Relaxed structures from a DFT study of these cases:
- an O vacancy with added F near the interface of amorphous HfO2 on amorphous InGa3Zn2O8
- an O vacancy near the interface of amorphous HfO2 on amorphous InGa3Zn2O8

They can include metastable forms and reference structures, such as a clean host or a free molecule. Learned potentials proposed many of the starting structures, and made any amorphous part.

A periodic cell (FGa30Hf40In10O159Zn20, charge +1), relaxed in HSE06:
260
Lattice="11 0 0 0 11 0 0 0 25.96" pbc="T T T"
Ga 0.839 4.841 0.211
O 0.625 1.327 0.379
Ga 1.815 9.326 0.559
O 4.513 5.731 0.687
O 4.293 10.976 0.659
O 0.586 7.982 0.785
O 3.471 8.443 0.892
Zn 4.76 1.877 1.015
O 10.25 5.821 0.964
In 9.735 2.423 1.107
O 7.675 9.959 1.315
Zn 7.271 0.845 1.714
O 1.826 5.488 1.683
O 7.181 5.843 1.709
Zn 7.078 7.954 1.796
In 9.756 9.824 1.848
O 1.007 10.334 1.928
Ga 1.39 1.27 2.134
Zn 5.747 4.549 2.147
Ga 4.498 9.759 2.094
O 3.14 2.007 2.186
O 6.225 2.591 2.156
Ga 0.508 6.756 2.276
O 9.044 7.794 2.32
O 0.581 3.008 2.392
In 3.464 6.758 2.433
O 9.33 0.854 2.484
Ga 8.897 5.579 2.532
O 8.886 3.699 2.554
Zn 2.623 3.825 2.704
O 5.216 8.062 2.856
O 5.753 0.034 2.996
O 1.715 7.841 3.14
O 4.229 4.915 3.354
O 3.317 10.15 3.449
O 10.59 5.771 3.554
Zn 4.027 0.982 3.712
Zn 7.577 2.813 3.654
Ga 1.491 9.641 3.727
Ga 0.172 4.05 3.893
O 10.288 9.633 3.984
O 1.164 0.729 4.069
O 8.177 6.054 4.273
In 10.084 0.777 4.517
In 9.051 7.947 4.485
Ga 6.738 10.631 4.471
O 1.906 4.266 4.56
Ga 5.438 7.862 4.709
O 7.094 8.867 4.661
O 8.012 0.959 4.937
O 3.474 6.9 4.877
O 10.253 2.943 5.034
O 6.579 3.578 5.061
Ga 3.462 5.059 5.156
O 3.678 1.921 5.29
Ga 7.219 5.189 5.535
O 1.617 9.299 5.585
O 5.899 6.428 5.716
O 5.876 0.203 5.988
In 1.904 1.194 6.028
Ga 2.768 8.025 6.128
Zn 5.06 2.893 6.152
O 4.581 8.679 6.34
O 9.736 7.882 6.441
O 10.805 0.296 6.555
Zn 0.026 9.292 6.702
Ga 7.438 1.075 6.771
Ga 10.465 3.379 6.802
O 4.072 4.519 6.825
Ga 4.751 10.354 7.131
O 7.958 5.176 7.247
O 1.055 2.596 7.318
O 10.554 5.125 7.28
Zn 5.672 7.22 7.418
O 3.04 10.979 7.407
O 6.314 2.314 7.552
O 9.091 2.308 7.553
Ga 9.134 6.597 7.607
O 2.063 7.428 7.713
O 8.307 10.738 7.784
Ga 9.91 0.636 8.182
O 7.412 7.627 8.239
Zn 0.94 5.89 8.255
In 7.7 3.597 8.64
O 5.787 10.378 8.631
O 0.438 9.787 8.67
Ga 4.22 4.662 8.756
O 4.555 6.639 8.889
Ga 7.464 9.393 8.867
Ga 2.224 10.324 8.928
Zn 1.791 2.627 9.023
Zn 5.461 1.547 9.177
O 3.778 2.881 9.174
O 10.21 6.883 9.197
Ga 2.864 7.382 9.457
O 6.033 4.624 9.556
O 2.372 5.458 9.584
O 3.477 9.166 9.623
O 1.978 0.774 9.989
O 9.914 0.966 10.006
O 7.203 2.024 10.035
Ga 10.75 8.671 10.013
O 8.975 9.282 10.131
In 6.324 6.632 10.2
O 8.88 4.156 10.414
O 6.449 8.819 10.498
O 1.355 7.819 10.617
O 1.06 3.147 10.725
Ga 9.559 5.864 10.659
Ga 4.899 9.896 10.686
O 4.843 0.721 10.784
Ga 8.329 0.929 10.989
Zn 0.486 0.441 11.119
In 3.323 1.99 11.245
O 8.148 6.834 11.19
Ga 1.8 4.782 11.348
Zn 7.202 3.457 11.469
O 3.476 4.023 11.713
O 10.992 5.372 11.682
Ga 7.982 8.766 11.688
O 5.055 6.724 11.858
O 0.123 9.599 11.872
In 10.241 3.166 12.015
O 7.747 10.654 12.179
O 4.607 9.461 12.434
O 8.319 2.107 12.466
Ga 4.658 5.11 12.501
Ga 1.163 8.052 12.513
O 10.896 1.269 12.772
O 6.185 4.158 12.839
O 2.726 0.963 12.94
O 2.136 6.348 12.862
Zn 5.709 8.077 13.203
O 1.21 3.704 13.317
O 10.621 7.43 13.443
O 7.628 8.23 13.404
Zn 10.377 10.402 13.467
Zn 3.481 10.28 13.648
O 9.657 4.275 13.762
Hf 0.277 5.536 13.855
Hf 7.383 0.746 14.012
Hf 1.408 1.905 14.101
O 2.143 8.659 14.084
O 5.656 1.944 14.397
O 4.355 5.249 14.38
Zn 8.913 7.369 14.541
Hf 3.205 6.93 14.724
O 8.923 10.632 14.725
Hf 5.814 3.939 14.871
O 4.937 7.969 14.987
O 0.563 10.934 15.111
O 8.321 2.09 15.313
O 6.139 10.643 15.293
O 1.685 5.686 15.376
O 2.781 2.342 15.548
O 7.348 4.979 15.532
O 0.01 2.394 15.585
O 10.105 5.912 15.622
O 3.369 10.628 15.572
Hf 9.303 3.931 15.765
Hf 4.641 1.161 16.027
Hf 9.842 0.842 16.093
Hf 1.653 9.536 16.148
O 7.883 7.688 16.272
Hf 6.128 8.92 16.467
O 5.167 3.294 16.647
O 2.715 7.694 16.625
O 0.005 8.145 16.686
O 0.029 4.147 17.114
Hf 0.712 6.241 17.072
Hf 1.798 3.019 17.196
Hf 7.188 5.948 17.422
O 5.487 7.128 17.509
O 10.146 10.431 17.522
O 5.87 1.039 17.628
O 8.556 4.407 17.606
Hf 9.229 8.562 17.759
O 7.539 9.732 17.831
O 9.45 1.881 17.868
O 2.15 10.138 17.913
O 3.425 1.913 17.986
O 2.224 4.846 18.04
O 5.003 9.562 18.072
O 0.952 1.754 18.518
Hf 3.723 7.98 18.474
Hf 5.267 2.732 18.686
F 6.115 4.705 18.713
O 8.331 6.933 18.703
Hf 10.024 3.682 18.898
O 10.773 5.802 18.917
O 1.691 7.513 19.012
Hf 10.101 0.486 19.247
Hf 6.432 10.883 19.248
Hf 2.662 0.505 19.34
O 10.182 8.497 19.54
O 6.932 2.111 19.743
O 3.857 6.382 19.756
Hf 1.751 5.626 19.929
O 4.638 0.941 19.999
O 3.238 9.409 20.116
O 8.389 10.794 20.113
O 8.77 4.556 20.194
O 0.79 10.846 20.231
O 0.683 3.914 20.304
O 4.497 3.535 20.429
O 9.829 2.123 20.48
Hf 9.482 6.502 20.455
Hf 0.998 8.803 20.537
O 6.164 9.761 20.985
O 2.391 1.762 21.083
Hf 7.614 3.23 21.284
O 0.407 6.832 21.278
O 8.082 7.699 21.307
Hf 4.6 5.359 21.407
Hf 0.545 2.316 21.55
O 6.608 4.941 21.802
O 2.553 5.532 21.797
Hf 8.153 9.635 21.826
Hf 4.363 9.081 21.884
Hf 4.241 2.024 21.976
O 10.3 9.491 21.954
O 5.283 7.216 22.059
O 2.286 8.433 22.182
O 9.121 5.673 22.422
O 6.237 2.158 22.507
O 4.197 10.997 22.518
O 4.199 3.957 22.947
Hf 7.255 6.669 22.912
O 8.674 2.834 22.961
O 0.441 3.483 23.141
Hf 1.589 6.777 23.116
O 0.45 0.936 23.224
O 7.278 8.673 23.502
O 8.695 10.754 23.516
Hf 10.684 10.157 23.772
Hf 9.616 4.407 23.913
O 3.148 1.718 24.042
O 0.283 8.193 23.979
O 4.298 8.954 24.016
Hf 7.1 2.192 24.425
O 5.804 5.942 24.42
O 3.117 6.364 24.376
O 0.298 5.79 24.539
Hf 3.912 10.883 24.572
O 6.075 0.297 24.674
Hf 1.253 2.193 24.672
O 8.515 6.471 24.686
Hf 4.122 4.473 24.862
O 1.918 10.267 24.96
O 8.002 3.909 25.089
Hf 7.501 9.95 25.158
Hf 4.652 7.458 25.325
O 5.403 2.985 25.416
Hf 10.168 7.355 25.43
O 10.652 3.491 25.54
O 2.307 3.826 25.495
O 9.607 9.404 25.543
Zn 7.18 5.486 25.805
O 8.207 1.272 25.892
O 6.324 8.342 25.948

A periodic cell (FGa30Hf40In10O159Zn20, charge +1), relaxed in HSE06:
260
Lattice="11 0 0 0 11 0 0 0 25.96" pbc="T T T"
Ga 0.836 4.865 0.193
O 0.628 1.351 0.384
Ga 1.804 9.359 0.558
O 4.499 5.754 0.692
O 4.285 10.995 0.658
O 0.557 8.028 0.793
O 10.247 5.848 0.95
O 3.452 8.466 0.896
Zn 4.753 1.895 1.01
In 9.742 2.44 1.111
O 7.678 9.979 1.306
Zn 7.272 0.862 1.712
O 1.816 5.507 1.672
O 7.172 5.862 1.705
Zn 7.067 7.973 1.789
In 9.754 9.832 1.847
O 1.002 10.359 1.935
Ga 1.388 1.286 2.142
O 6.217 2.611 2.148
Zn 5.726 4.572 2.12
Ga 4.489 9.777 2.094
O 3.136 2.025 2.189
Ga 0.499 6.774 2.266
O 9.026 7.805 2.328
O 0.575 3.02 2.402
In 3.455 6.772 2.436
O 9.326 0.867 2.486
O 8.88 3.72 2.546
Ga 8.887 5.6 2.528
Zn 2.61 3.844 2.7
O 5.206 8.076 2.857
O 5.752 0.048 2.996
O 1.708 7.853 3.138
O 4.221 4.923 3.352
O 10.583 5.786 3.545
O 3.312 10.168 3.453
Zn 7.561 2.846 3.64
Zn 4.027 1.001 3.711
Ga 1.486 9.652 3.73
Ga 0.162 4.067 3.899
O 10.281 9.64 3.987
O 1.157 0.739 4.079
O 8.173 6.054 4.28
In 10.076 0.787 4.52
In 9.039 7.953 4.489
Ga 6.73 10.638 4.474
O 1.898 4.28 4.561
Ga 5.43 7.864 4.71
O 7.083 8.873 4.665
O 3.47 6.903 4.876
O 8.01 0.952 4.95
O 10.239 2.956 5.036
O 6.583 3.574 5.076
Ga 3.462 5.06 5.156
O 3.678 1.931 5.295
Ga 7.215 5.19 5.544
O 1.606 9.297 5.587
O 5.896 6.431 5.718
O 5.871 0.201 5.997
In 1.903 1.202 6.028
Ga 2.758 8.023 6.129
Zn 5.062 2.892 6.167
O 4.571 8.676 6.345
O 9.722 7.882 6.447
O 10.796 0.303 6.566
Zn 0.007 9.299 6.692
Ga 7.437 1.068 6.778
Ga 10.455 3.378 6.806
O 4.074 4.522 6.829
Ga 4.743 10.35 7.136
O 1.056 2.609 7.31
O 10.545 5.124 7.289
O 7.95 5.171 7.259
Zn 5.662 7.218 7.42
O 3.03 10.976 7.402
O 6.317 2.304 7.568
O 9.093 2.306 7.573
Ga 9.129 6.591 7.612
O 2.055 7.417 7.713
O 8.301 10.735 7.804
Ga 9.905 0.629 8.203
Zn 0.936 5.88 8.26
O 7.404 7.622 8.251
O 5.775 10.364 8.64
In 7.697 3.588 8.658
O 0.414 9.783 8.67
Ga 4.221 4.654 8.763
O 4.554 6.633 8.897
Ga 7.458 9.386 8.881
Ga 2.205 10.31 8.914
Zn 1.794 2.621 9.011
Zn 5.468 1.534 9.192
O 3.781 2.865 9.16
O 10.199 6.877 9.206
Ga 2.857 7.371 9.455
O 6.032 4.614 9.567
O 2.373 5.448 9.589
O 3.463 9.155 9.603
O 1.966 0.755 9.979
O 9.903 0.967 10.034
Ga 10.733 8.662 10.013
O 7.198 2.019 10.068
In 6.33 6.624 10.2
O 8.963 9.283 10.151
O 8.88 4.143 10.433
O 6.447 8.812 10.513
O 1.341 7.813 10.613
O 1.102 3.122 10.734
Ga 9.563 5.855 10.673
Ga 4.885 9.877 10.672
O 4.841 0.702 10.796
Ga 8.313 0.91 11.021
Zn 0.486 0.422 11.126
In 3.312 1.977 11.221
O 8.152 6.826 11.201
Ga 1.831 4.768 11.365
Zn 7.223 3.453 11.507
O 3.516 4.004 11.695
O 0 5.327 11.672
Ga 7.976 8.759 11.714
O 5.084 6.671 11.871
O 0.108 9.59 11.88
In 10.261 3.141 11.998
O 7.741 10.645 12.227
O 4.552 9.388 12.399
O 8.322 2.087 12.501
Ga 4.697 5.059 12.522
Ga 1.132 8.026 12.506
O 10.929 1.272 12.789
O 2.135 6.324 12.848
O 2.757 0.936 12.927
O 6.214 4.113 12.911
Zn 5.697 8.052 13.192
O 1.272 3.695 13.307
O 10.591 7.38 13.41
O 7.613 8.207 13.423
Zn 10.367 10.404 13.471
Zn 3.433 10.218 13.603
O 9.712 4.215 13.771
Hf 0.288 5.512 13.846
Hf 7.403 0.769 14.075
Hf 1.469 1.907 14.089
O 2.099 8.618 14.084
O 4.352 5.232 14.389
Zn 8.857 7.271 14.551
O 5.685 2.01 14.668
Hf 3.191 6.906 14.717
O 8.928 10.652 14.749
Hf 5.846 4.008 14.965
O 4.925 7.931 14.978
O 0.573 10.903 15.089
O 8.402 2.099 15.336
O 6.116 10.611 15.271
O 1.69 5.644 15.376
O 2.905 2.342 15.518
O 7.459 5.049 15.46
O 3.339 10.537 15.524
O 0.162 2.369 15.645
O 10.124 5.909 15.61
Hf 9.303 3.962 15.782
Hf 9.912 0.845 16.106
Hf 4.583 0.992 16.077
Hf 1.594 9.484 16.149
O 7.846 7.637 16.284
Hf 6.133 8.869 16.444
O 2.685 7.671 16.615
O 10.981 8.124 16.686
O 5.521 3.994 16.959
Hf 1.815 3.032 17.142
O 0.012 4.149 17.123
Hf 0.712 6.23 17.07
Hf 7.057 5.812 17.465
O 10.148 10.401 17.506
O 5.94 1.199 17.584
O 8.505 4.345 17.631
O 5.454 7.182 17.552
Hf 9.171 8.511 17.75
O 7.521 9.721 17.823
O 9.514 1.861 17.881
O 3.537 1.972 17.896
O 2.196 10.119 17.88
O 2.212 4.856 18.028
O 4.967 9.688 17.957
O 1.065 1.743 18.462
Hf 3.693 8.053 18.458
Hf 5.334 2.863 18.699
O 8.287 6.875 18.691
Hf 10.033 3.673 18.913
O 10.766 5.807 18.916
O 1.67 7.541 19
F 6.245 4.88 19.177
Hf 6.415 10.942 19.199
Hf 10.093 0.439 19.251
Hf 2.694 0.533 19.293
O 10.141 8.496 19.533
O 3.826 6.428 19.734
O 6.946 2.172 19.754
Hf 1.749 5.646 19.917
O 4.653 0.96 19.964
O 3.264 9.434 20.093
O 8.361 10.823 20.088
O 8.822 4.543 20.24
O 0.816 10.835 20.18
O 0.715 3.909 20.288
O 4.456 3.542 20.424
Hf 9.456 6.516 20.443
O 9.896 2.092 20.455
Hf 0.977 8.809 20.525
O 6.15 9.785 20.93
O 2.404 1.735 21.061
Hf 7.586 3.289 21.31
O 0.393 6.839 21.271
O 8.071 7.721 21.314
Hf 4.608 5.394 21.361
Hf 0.572 2.318 21.541
O 2.565 5.565 21.782
Hf 8.117 9.66 21.804
O 6.593 4.963 21.879
Hf 4.367 9.105 21.867
O 10.282 9.53 21.921
Hf 4.237 2.044 21.974
O 5.274 7.239 22.041
O 2.279 8.458 22.153
O 9.103 5.707 22.445
O 4.217 0.017 22.514
O 6.228 2.177 22.513
O 8.681 2.841 22.944
O 4.195 3.986 22.928
Hf 7.239 6.705 22.93
O 0.446 3.494 23.131
Hf 1.589 6.802 23.099
O 0.451 0.95 23.219
O 7.218 8.724 23.477
O 8.677 10.772 23.497
Hf 10.662 10.179 23.748
Hf 9.63 4.409 23.887
O 3.147 1.738 24.021
O 0.282 8.223 23.958
O 4.278 8.971 24.009
Hf 7.094 2.22 24.428
O 5.784 5.978 24.43
O 3.1 6.388 24.378
O 0.289 5.813 24.52
Hf 3.91 10.9 24.566
O 6.072 0.327 24.686
Hf 1.254 2.206 24.672
O 8.479 6.569 24.704
Hf 4.119 4.501 24.839
O 7.997 3.957 25.049
O 1.918 10.3 24.962
Hf 7.491 9.967 25.148
Hf 4.63 7.485 25.331
O 5.398 3.015 25.413
Hf 10.168 7.381 25.413
O 10.649 3.51 25.534
O 2.304 3.847 25.48
O 9.598 9.431 25.523
Zn 7.182 5.521 25.799
O 8.209 1.314 25.892
O 6.3 8.378 25.949
